Relaxed structures: WSeS on WTeS

In the stack, the two sheets are strained by up to about 3% to share a cell.

The stack (S25Se13Te12W25), relaxed in r2SCAN+rVV10:
75
Lattice="11.6391 0 0 -5.8196 10.0798 0 0 0 24.0214" pbc="T T F"
Te 1.94 0 7.003
Te 7.759 0 7.003
Te -0.97 1.68 7.003
Te 4.849 1.68 7.003
Te 1.94 3.36 7.003
Te 7.759 3.36 7.003
Te -0.97 5.04 7.004
Te 4.85 5.04 7.003
Te -3.88 6.72 7.003
Te 1.94 6.72 7.004
Te -0.97 8.4 7.003
Te 4.85 8.4 7.003
W -0.001 0 8.894
W 5.819 0.001 8.895
W 2.91 1.681 8.894
W 8.729 1.68 8.894
W 0 3.36 8.895
W 5.82 3.36 8.894
W -2.909 5.039 8.895
W 2.91 5.04 8.895
W 0 6.72 8.896
W 5.82 6.719 8.894
W -2.909 8.4 8.894
W 2.909 8.399 8.895
S 1.939 0.002 10.362
S 7.758 -0.001 10.37
S 4.849 1.682 10.37
S 10.666 1.679 10.367
S 1.938 3.361 10.37
S 7.76 3.359 10.371
S -0.97 5.041 10.371
S 4.851 5.038 10.37
S -3.877 6.72 10.366
S 1.94 6.718 10.371
S -0.968 8.403 10.369
S 4.85 8.397 10.364
S 5.235 0.425 13.785
S 8.37 1.206 13.785
S -0.135 1.981 13.789
S 2.998 2.754 13.786
S 6.129 3.53 13.784
S -2.376 4.306 13.785
S 0.759 5.081 13.784
S 3.889 5.858 13.786
S 7.022 6.631 13.791
S -1.482 7.403 13.787
S 1.652 8.183 13.785
S 4.786 8.96 13.792
S -3.718 9.73 13.793
W 0.31 0.171 15.323
W 3.445 0.945 15.321
W 6.578 1.72 15.319
W 9.711 2.497 15.321
W 1.206 3.272 15.32
W 4.339 4.047 15.32
W 7.472 4.822 15.32
W -1.033 5.597 15.32
W 2.1 6.373 15.32
W 5.233 7.149 15.322
W -3.272 7.922 15.322
W -0.138 8.698 15.32
W 2.995 9.475 15.321
Se 5.234 0.428 17.025
Se 8.368 1.204 17.025
Se -0.138 1.979 17.026
Se 2.996 2.755 17.024
Se 6.13 3.53 17.025
Se -2.376 4.306 17.025
Se 0.758 5.081 17.025
Se 3.892 5.856 17.025
Se 7.025 6.631 17.025
Se -1.481 7.406 17.025
Se 1.653 8.183 17.025
Se 4.786 8.957 17.026
Se -3.719 9.733 17.027
